Relaxed structures: R-3m Sr2NBr(10-14) on P63/mmc WSe2(0001)

3 cells of Sr2NBr(10-14) on 11 of WSe2(0001), with [20-2-1] along [5-4-10]; the film is strained by +4.1% and −1.3% in the plane and −0.4% along its normal. The learned potential PET-MAD placed the film on the substrate, for up to three pairs of terminations. DFT then relaxed up to 6 Å on each side of the interface, with the rest of the substrate held and the rest of the film rigid, and the same atoms of each slab alone.

The interface (21 Br, 21 N, 88 Se, 42 Sr and 44 W atoms), relaxed in r2SCAN+rVV10:
216
Lattice="-1.6497 8.5719 0 -11.5476 -2.8573 0 0 0 57.6" pbc="T T F"
Se -9.892 -1.912 6.904
Se -11.541 0.946 6.904
Se -8.242 0.946 6.904
Se -4.943 0.946 6.904
Se -1.643 0.946 6.904
Se -9.892 3.803 6.904
Se -6.592 3.803 6.904
Se -3.293 3.803 6.904
Se -8.242 6.66 6.904
Se -4.943 6.66 6.904
Se -1.643 6.66 6.904
W -11.544 -0.959 8.568
W -8.245 -0.959 8.568
W -4.945 -0.959 8.568
W -9.894 1.898 8.568
W -6.595 1.898 8.568
W -3.296 1.898 8.568
W -11.544 4.755 8.568
W -8.245 4.755 8.568
W -4.945 4.755 8.568
W -1.646 4.755 8.568
W -3.296 7.613 8.568
Se -9.894 -1.912 10.228
Se -11.544 0.945 10.228
Se -8.245 0.945 10.228
Se -4.945 0.945 10.228
Se -1.646 0.945 10.228
Se -9.894 3.803 10.228
Se -6.595 3.802 10.228
Se -3.296 3.802 10.228
Se -8.245 6.66 10.228
Se -4.945 6.66 10.228
Se -1.646 6.66 10.228
Se -11.548 -0.952 13.544
Se -8.248 -0.952 13.544
Se -4.949 -0.952 13.544
Se -9.898 1.905 13.544
Se -6.599 1.905 13.544
Se -3.299 1.905 13.544
Se -11.548 4.762 13.544
Se -8.248 4.762 13.544
Se -4.949 4.762 13.544
Se -1.65 4.762 13.544
Se -3.299 7.619 13.544
W -9.898 -1.905 15.21
W -11.548 0.952 15.21
W -8.248 0.952 15.21
W -4.949 0.952 15.21
W -1.65 0.952 15.21
W -9.898 3.81 15.21
W -6.599 3.81 15.21
W -3.299 3.81 15.21
W -8.248 6.667 15.21
W -4.949 6.667 15.21
W -1.65 6.667 15.21
Se -11.548 -0.952 16.877
Se -8.248 -0.952 16.877
Se -4.949 -0.952 16.877
Se -9.898 1.905 16.877
Se -6.599 1.905 16.877
Se -3.299 1.905 16.877
Se -11.548 4.762 16.877
Se -8.248 4.762 16.877
Se -4.949 4.762 16.877
Se -1.65 4.762 16.877
Se -3.299 7.619 16.877
Se -9.898 -1.905 20.086
Se -11.548 0.952 20.086
Se -8.248 0.952 20.086
Se -4.949 0.952 20.086
Se -1.65 0.952 20.086
Se -9.898 3.81 20.086
Se -6.599 3.81 20.086
Se -3.299 3.81 20.086
Se -8.248 6.667 20.086
Se -4.949 6.667 20.086
Se -1.65 6.667 20.086
W -11.548 -0.952 21.752
W -8.248 -0.952 21.752
W -4.949 -0.952 21.752
W -9.898 1.905 21.752
W -6.599 1.905 21.752
W -3.299 1.905 21.752
W -11.548 4.762 21.752
W -8.248 4.762 21.752
W -4.949 4.762 21.752
W -1.65 4.762 21.752
W -3.299 7.619 21.752
Se -9.898 -1.905 23.418
Se -11.548 0.952 23.418
Se -8.248 0.952 23.418
Se -4.949 0.952 23.418
Se -1.65 0.952 23.418
Se -9.898 3.81 23.418
Se -6.599 3.81 23.418
Se -3.299 3.81 23.418
Se -8.248 6.667 23.418
Se -4.949 6.667 23.418
Se -1.65 6.667 23.418
Se -11.567 -0.939 26.694
Se -8.265 -0.941 26.692
Se -4.965 -0.937 26.696
Se -9.924 1.922 26.691
Se -6.623 1.917 26.689
Se -3.321 1.918 26.693
Se -11.581 4.772 26.687
Se -8.274 4.78 26.686
Se -4.971 4.783 26.694
Se -1.674 4.782 26.695
Se -3.327 7.631 26.696
W -6.627 3.825 28.35
W -9.914 -1.902 28.356
W -11.573 0.969 28.357
W -8.275 0.966 28.356
W -4.974 0.968 28.363
W -1.672 0.962 28.361
W -9.93 3.833 28.355
W -3.322 3.823 28.354
W -8.262 6.681 28.362
W -4.972 6.686 28.372
W -1.682 6.686 28.368
Se -11.557 -0.944 30.015
Se -8.264 -0.945 30.022
Se -4.97 -0.934 30.047
Se -9.924 1.932 30.018
Se -6.635 1.921 30.018
Se -3.322 1.917 30.023
Se -11.575 4.774 30.047
Se -8.279 4.779 30.027
Se -4.981 4.774 30.028
Se -1.676 4.784 30.037
Se -3.321 7.638 30.055
Sr -11.392 2.792 33.042
Sr -7.534 3.727 33.057
Sr -3.681 4.689 33.064
Br -9.033 0.549 33.247
Br -5.169 1.486 33.249
Br -1.359 2.452 33.246
Sr -10.461 -2.495 33.482
Sr -6.608 -1.551 33.473
Sr -2.761 -0.594 33.493
N -9.814 4.795 33.475
N -5.969 5.744 33.478
N -2.117 6.709 33.479
Sr -9.839 4.988 35.934
Sr -5.994 5.939 35.939
Sr -2.139 6.895 35.939
N -10.491 -2.344 36.113
N -6.641 -1.395 36.115
N -2.791 -0.443 36.119
Br -11.308 1.925 36.107
Br -7.457 2.876 36.115
Br -3.611 3.831 36.118
Sr -8.931 -0.181 36.341
Sr -5.083 0.769 36.343
Sr -1.234 1.725 36.344
Sr -10.508 -2.276 38.731
Sr -6.659 -1.324 38.731
Sr -2.81 -0.371 38.731
N -8.934 -0.09 38.985
N -5.085 0.862 38.985
N -1.236 1.815 38.985
Br -9.759 4.197 38.986
Br -5.91 5.149 38.986
Br -2.061 6.101 38.986
Sr -11.208 1.143 39.239
Sr -7.359 2.096 39.239
Sr -3.51 3.048 39.239
Sr -8.929 -0.006 41.606
Sr -5.079 0.946 41.606
Sr -1.23 1.899 41.606
N -11.204 1.227 41.86
N -7.355 2.18 41.86
N -3.506 3.132 41.86
Br -12.029 5.514 41.86
Br -8.18 6.466 41.86
Br -4.33 7.418 41.86
Sr -9.629 3.413 42.113
Sr -5.78 4.365 42.113
Sr -1.93 5.318 42.113
Sr -11.198 1.311 44.48
Sr -7.349 2.263 44.48
Sr -3.5 3.216 44.48
Br -8.8 -0.789 44.735
Br -4.95 0.164 44.735
Br -1.101 1.116 44.735
N -9.625 3.497 44.734
N -5.775 4.449 44.734
N -1.926 5.402 44.734
Sr -11.899 4.73 44.987
Sr -8.049 5.683 44.987
Sr -4.2 6.635 44.987
Sr -9.631 3.598 47.395
Sr -5.782 4.55 47.395
Sr -1.932 5.503 47.395
Br -11.09 0.572 47.611
Br -7.241 1.525 47.611
Br -3.392 2.477 47.611
N -11.916 4.803 47.606
N -8.067 5.755 47.606
N -4.218 6.708 47.606
Sr -8.714 -1.57 47.782
Sr -4.865 -0.618 47.782
Sr -1.016 0.335 47.782
N -8.721 -1.341 50.244
N -4.872 -0.389 50.244
N -1.023 0.564 50.244
Sr -11.949 4.977 50.214
Sr -8.1 5.929 50.214
Sr -4.251 6.882 50.214
Sr -11 -0.32 50.636
Sr -7.151 0.632 50.636
Sr -3.302 1.585 50.636
Br -9.517 2.903 50.661
Br -5.668 3.856 50.661
Br -1.819 4.808 50.661

The strained slab of R-3m Sr2NBr(10-14) alone (21 Br, 21 N and 42 Sr atoms), relaxed in r2SCAN+rVV10:
84
Lattice="-1.6497 8.5719 0 -11.5476 -2.8573 0 0 0 30.72" pbc="T T F"
Br -9.052 0.525 6.547
Br -5.202 1.477 6.547
Br -1.353 2.43 6.546
Sr -11.404 2.793 6.615
Sr -7.554 3.744 6.615
Sr -3.705 4.697 6.615
Sr -10.463 -2.508 7.025
Sr -6.614 -1.558 7.023
Sr -2.765 -0.605 7.024
N -9.833 4.779 7.001
N -5.984 5.73 7.001
N -2.135 6.683 7.001
Sr -9.847 4.994 9.454
Sr -5.998 5.946 9.454
Sr -2.149 6.898 9.454
N -10.497 -2.327 9.616
N -6.648 -1.375 9.617
N -2.799 -0.422 9.616
Br -11.319 1.903 9.605
Br -7.469 2.856 9.606
Br -3.62 3.808 9.605
Sr -8.935 -0.172 9.833
Sr -5.086 0.78 9.833
Sr -1.237 1.733 9.833
Sr -10.513 -2.262 12.233
Sr -6.663 -1.31 12.233
Sr -2.814 -0.357 12.233
N -8.939 -0.076 12.487
N -5.09 0.876 12.487
N -1.24 1.829 12.487
Br -9.763 4.21 12.488
Br -5.914 5.163 12.488
Br -2.065 6.115 12.488
Sr -11.213 1.157 12.74
Sr -7.363 2.11 12.74
Sr -3.514 3.062 12.74
Sr -8.933 0.007 15.107
Sr -5.084 0.96 15.107
Sr -1.235 1.912 15.107
N -11.209 1.241 15.361
N -7.359 2.193 15.361
N -3.51 3.146 15.361
Br -12.033 5.527 15.362
Br -8.184 6.48 15.362
Br -4.335 7.432 15.362
Sr -9.633 3.427 15.615
Sr -5.784 4.379 15.615
Sr -1.935 5.332 15.615
Sr -11.203 1.325 17.982
Sr -7.354 2.277 17.982
Sr -3.504 3.229 17.982
Br -8.804 -0.775 18.236
Br -4.955 0.178 18.236
Br -1.105 1.13 18.236
N -9.629 3.511 18.235
N -5.78 4.463 18.235
N -1.931 5.416 18.235
Sr -11.903 4.744 18.489
Sr -8.054 5.696 18.489
Sr -4.205 6.649 18.489
Sr -9.635 3.612 20.897
Sr -5.786 4.564 20.897
Sr -1.937 5.516 20.897
Br -11.094 0.586 21.113
Br -7.245 1.538 21.113
Br -3.396 2.491 21.113
N -11.921 4.817 21.107
N -8.072 5.769 21.107
N -4.222 6.721 21.107
Sr -8.719 -1.556 21.284
Sr -4.869 -0.604 21.284
Sr -1.02 0.349 21.284
N -8.726 -1.327 23.746
N -4.877 -0.375 23.746
N -1.027 0.578 23.746
Sr -11.954 4.991 23.716
Sr -8.105 5.943 23.716
Sr -4.255 6.895 23.716
Sr -11.005 -0.306 24.138
Sr -7.155 0.646 24.138
Sr -3.306 1.598 24.138
Br -9.522 2.917 24.163
Br -5.673 3.869 24.163
Br -1.823 4.822 24.163
